Relaxed structures: Fm-3m Pt(100) on I4/mmm Gd2BiO2(001)

10 cells of Pt(100) on 5 of Gd2BiO2(001), with [021] along [2-10]; the film is strained by −1.4% and −1.4% in the plane and +2.2% along its normal. The learned potential PET-MAD placed the film on the substrate, for up to three pairs of terminations. DFT then relaxed up to 6 Å on each side of the interface, with the rest of the substrate held and the rest of the film rigid, and the same atoms of each slab alone.

The interface (Bi10Gd20O20Pt60), relaxed in r2SCAN+rVV10:
110
Lattice="3.8821 7.7642 0 -7.7642 3.8821 0 0 0 38.4" pbc="T T F"
Bi -3.891 3.882 7.33
Bi -0.009 3.882 7.33
Bi -3.891 7.764 7.33
Bi -0.009 7.764 7.33
Bi 3.873 7.764 7.33
Gd -1.952 1.942 9.793
Gd -5.835 5.824 9.793
Gd -1.952 5.824 9.793
Gd 1.93 5.824 9.793
Gd -1.952 9.706 9.793
O -0.009 1.942 10.897
O -5.832 3.883 10.897
O -1.95 3.883 10.897
O 1.932 3.883 10.897
O -3.891 5.825 10.897
O -0.009 5.825 10.897
O -1.95 7.765 10.897
O 1.932 7.765 10.897
O -3.891 9.707 10.897
O -0.009 9.707 10.897
Gd -3.893 3.885 11.976
Gd -0.011 3.885 11.976
Gd -3.893 7.767 11.976
Gd -0.011 7.767 11.976
Gd 3.871 7.767 11.976
Bi -1.941 1.941 14.176
Bi -5.823 5.823 14.176
Bi -1.941 5.823 14.176
Bi 1.941 5.823 14.176
Bi -1.941 9.705 14.176
Gd -0.014 0.035 16.519
Gd -3.905 3.884 16.45
Gd 0 3.891 16.489
Gd 0.005 7.749 16.521
Gd -3.862 7.782 16.456
O -1.963 3.896 17.532
O -3.885 5.832 17.507
O -5.804 7.769 17.54
O -3.886 1.949 17.567
O 0 1.971 17.626
O -5.829 3.897 17.582
O -0.006 5.811 17.626
O -1.941 7.77 17.593
O 1.937 7.774 17.649
O -3.884 9.719 17.57
Gd -1.966 2.005 18.725
Gd -2.003 5.805 18.74
Gd 1.959 5.782 18.724
Gd -5.767 5.853 18.741
Gd -1.943 9.721 18.721
Pt -4.06 4.411 21.008
Pt -3.712 7.173 21.024
Pt 1.332 3.678 21.165
Pt -1.341 4.03 21.158
Pt -6.821 4.782 21.226
Pt -0.949 6.8 21.241
Pt -0.544 9.477 21.251
Pt -3.345 9.867 21.254
Pt -1.738 1.304 21.402
Pt 1.732 6.394 21.414
Pt -2.558 5.614 23.103
Pt -5.218 5.967 23.1
Pt -0.16 2.499 23.238
Pt -2.904 2.938 23.213
Pt -5.6 3.275 23.185
Pt 0.149 5.201 23.245
Pt -2.169 8.31 23.192
Pt -4.868 8.645 23.223
Pt 3.327 7.517 23.316
Pt 0.552 7.952 23.318
Pt -1.733 1.345 25.244
Pt 1.355 3.635 25.214
Pt -1.367 4.066 25.213
Pt -4.064 4.453 25.185
Pt -6.758 4.808 25.217
Pt 1.728 6.358 25.246
Pt -1.014 6.776 25.219
Pt -3.71 7.13 25.188
Pt -0.588 9.511 25.225
Pt -3.299 9.839 25.226
Pt -0.198 2.492 27.203
Pt -2.916 2.88 27.203
Pt -5.633 3.269 27.203
Pt 0.19 5.21 27.203
Pt -2.528 5.598 27.203
Pt -5.245 5.986 27.203
Pt 3.296 7.539 27.203
Pt 0.578 7.927 27.203
Pt -2.139 8.315 27.203
Pt -4.857 8.704 27.203
Pt -1.751 1.327 29.204
Pt 1.354 3.656 29.204
Pt -1.363 4.045 29.204
Pt -4.081 4.433 29.204
Pt -6.798 4.821 29.204
Pt 1.742 6.374 29.204
Pt -0.975 6.762 29.204
Pt -3.692 7.15 29.204
Pt -0.587 9.48 29.204
Pt -3.304 9.868 29.204
Pt -0.198 2.494 31.157
Pt -2.915 2.882 31.157
Pt -5.633 3.27 31.157
Pt 0.191 5.211 31.157
Pt -2.527 5.599 31.157
Pt -5.244 5.988 31.157
Pt 3.296 7.54 31.157
Pt 0.579 7.929 31.157
Pt -2.139 8.317 31.157
Pt -4.856 8.705 31.157

The strained slab of Fm-3m Pt(100) alone (Pt60), relaxed in r2SCAN+rVV10:
60
Lattice="3.8821 7.7642 0 -7.7642 3.8821 0 0 0 23.04" pbc="T T F"
Pt -1.749 1.327 6.589
Pt 1.357 3.657 6.589
Pt -1.36 4.045 6.589
Pt -4.078 4.433 6.589
Pt -6.795 4.822 6.589
Pt 1.745 6.374 6.589
Pt -0.972 6.763 6.589
Pt -3.69 7.151 6.589
Pt -0.584 9.48 6.59
Pt -3.302 9.868 6.589
Pt -0.196 2.49 8.541
Pt -2.913 2.879 8.541
Pt -5.631 3.267 8.541
Pt 0.192 5.208 8.541
Pt -2.525 5.596 8.541
Pt -5.242 5.984 8.541
Pt 3.298 7.537 8.541
Pt 0.58 7.925 8.541
Pt -2.137 8.314 8.541
Pt -4.855 8.702 8.541
Pt -1.749 1.323 10.529
Pt 1.357 3.653 10.529
Pt -1.361 4.041 10.529
Pt -4.078 4.429 10.529
Pt -6.795 4.817 10.529
Pt 1.745 6.37 10.529
Pt -0.972 6.758 10.529
Pt -3.69 7.146 10.529
Pt -0.584 9.476 10.529
Pt -3.302 9.864 10.529
Pt -0.196 2.486 12.517
Pt -2.913 2.875 12.517
Pt -5.63 3.263 12.517
Pt 0.193 5.204 12.517
Pt -2.525 5.592 12.517
Pt -5.242 5.98 12.517
Pt 3.298 7.533 12.517
Pt 0.581 7.921 12.517
Pt -2.137 8.31 12.517
Pt -4.854 8.698 12.517
Pt -1.749 1.322 14.519
Pt 1.357 3.651 14.519
Pt -1.36 4.039 14.519
Pt -4.078 4.427 14.519
Pt -6.795 4.815 14.519
Pt 1.745 6.368 14.519
Pt -0.972 6.756 14.519
Pt -3.69 7.145 14.519
Pt -0.584 9.474 14.519
Pt -3.301 9.862 14.519
Pt -0.195 2.488 16.471
Pt -2.912 2.876 16.471
Pt -5.63 3.264 16.471
Pt 0.193 5.206 16.471
Pt -2.524 5.594 16.471
Pt -5.242 5.982 16.471
Pt 3.299 7.535 16.471
Pt 0.582 7.923 16.471
Pt -2.136 8.311 16.471
Pt -4.853 8.699 16.471

The interface (Bi10Gd20O20Pt60), relaxed in r2SCAN+rVV10:
110
Lattice="3.8821 7.7642 0 -7.7642 3.8821 0 0 0 36" pbc="T T F"
Gd -1.943 1.944 6.54
Gd -5.825 5.826 6.54
Gd -1.943 5.826 6.54
Gd 1.939 5.826 6.54
Gd -1.943 9.708 6.54
O -3.884 1.944 7.492
O -0.002 1.944 7.492
O -5.825 3.884 7.494
O -1.942 3.884 7.494
O 1.94 3.884 7.494
O -3.884 5.827 7.492
O -0.002 5.827 7.492
O -1.942 7.766 7.494
O 1.94 7.766 7.494
O -3.884 9.709 7.492
Gd -0.004 0.002 8.714
Gd -3.886 3.884 8.714
Gd -0.004 3.884 8.714
Gd -3.886 7.766 8.714
Gd -0.004 7.766 8.714
Bi -1.941 1.941 10.765
Bi -5.823 5.823 10.765
Bi -1.941 5.823 10.765
Bi 1.941 5.823 10.765
Bi -1.941 9.705 10.765
Gd -7.742 3.879 12.904
Gd -3.895 3.888 12.933
Gd -0.009 3.881 12.889
Gd -3.88 7.755 12.91
Gd -0.005 7.773 12.885
O 0.016 1.939 14.04
O 1.932 3.875 14.034
O -0.015 5.831 14.026
O 1.944 7.764 14.022
O -3.869 9.704 14.049
O -5.822 3.889 14.114
O -1.944 3.884 14.057
O -3.888 5.825 14.096
O -1.934 7.765 14.055
O -0.006 9.699 14.065
Gd -1.922 1.928 15.138
Gd 1.927 5.821 15.127
Gd -5.838 5.849 15.202
Gd -1.931 5.832 15.171
Gd -1.941 9.691 15.181
Bi 0.006 3.935 17.232
Bi -3.876 7.943 17.199
Bi -3.684 3.536 17.428
Bi 3.632 7.826 17.388
Bi -0.009 7.654 17.506
Pt -2.095 1.333 19.162
Pt -1.735 4.07 19.343
Pt -0.965 9.537 19.325
Pt -3.653 9.852 19.302
Pt 1.387 6.359 19.483
Pt 1.04 3.662 19.624
Pt -7.114 4.902 19.647
Pt -1.423 6.742 19.575
Pt -4.523 4.556 19.652
Pt -4.096 7.117 19.651
Pt -3.264 2.878 21.442
Pt -0.637 2.506 21.527
Pt -6.004 3.241 21.537
Pt -0.195 5.227 21.545
Pt 2.903 7.563 21.482
Pt 0.216 7.984 21.475
Pt -2.504 8.382 21.508
Pt -2.874 5.615 21.59
Pt -5.64 6.013 21.644
Pt -5.227 8.775 21.558
Pt -2.145 1.348 23.511
Pt -1.744 4.056 23.541
Pt -4.45 4.435 23.538
Pt -7.199 4.828 23.538
Pt 1.364 6.421 23.524
Pt -1.338 6.8 23.531
Pt -4.06 7.189 23.548
Pt -0.951 9.5 23.517
Pt -3.68 9.899 23.538
Pt 0.961 3.69 23.551
Pt -0.578 2.516 25.522
Pt -3.296 2.904 25.522
Pt -6.013 3.292 25.522
Pt -0.19 5.233 25.522
Pt -2.908 5.622 25.522
Pt -5.625 6.01 25.522
Pt 2.916 7.562 25.522
Pt 0.198 7.951 25.522
Pt -2.519 8.339 25.522
Pt -5.237 8.727 25.522
Pt -2.131 1.351 27.524
Pt 0.974 3.68 27.524
Pt -1.743 4.068 27.524
Pt -4.461 4.457 27.524
Pt -7.178 4.845 27.524
Pt 1.363 6.398 27.524
Pt -1.355 6.786 27.524
Pt -4.073 7.174 27.524
Pt -0.967 9.503 27.524
Pt -3.684 9.892 27.524
Pt -0.578 2.517 29.476
Pt -3.295 2.906 29.476
Pt -6.013 3.294 29.476
Pt -0.189 5.235 29.476
Pt -2.907 5.623 29.476
Pt -5.624 6.011 29.476
Pt 2.916 7.564 29.476
Pt 0.199 7.952 29.476
Pt -2.519 8.341 29.476
Pt -5.236 8.729 29.476
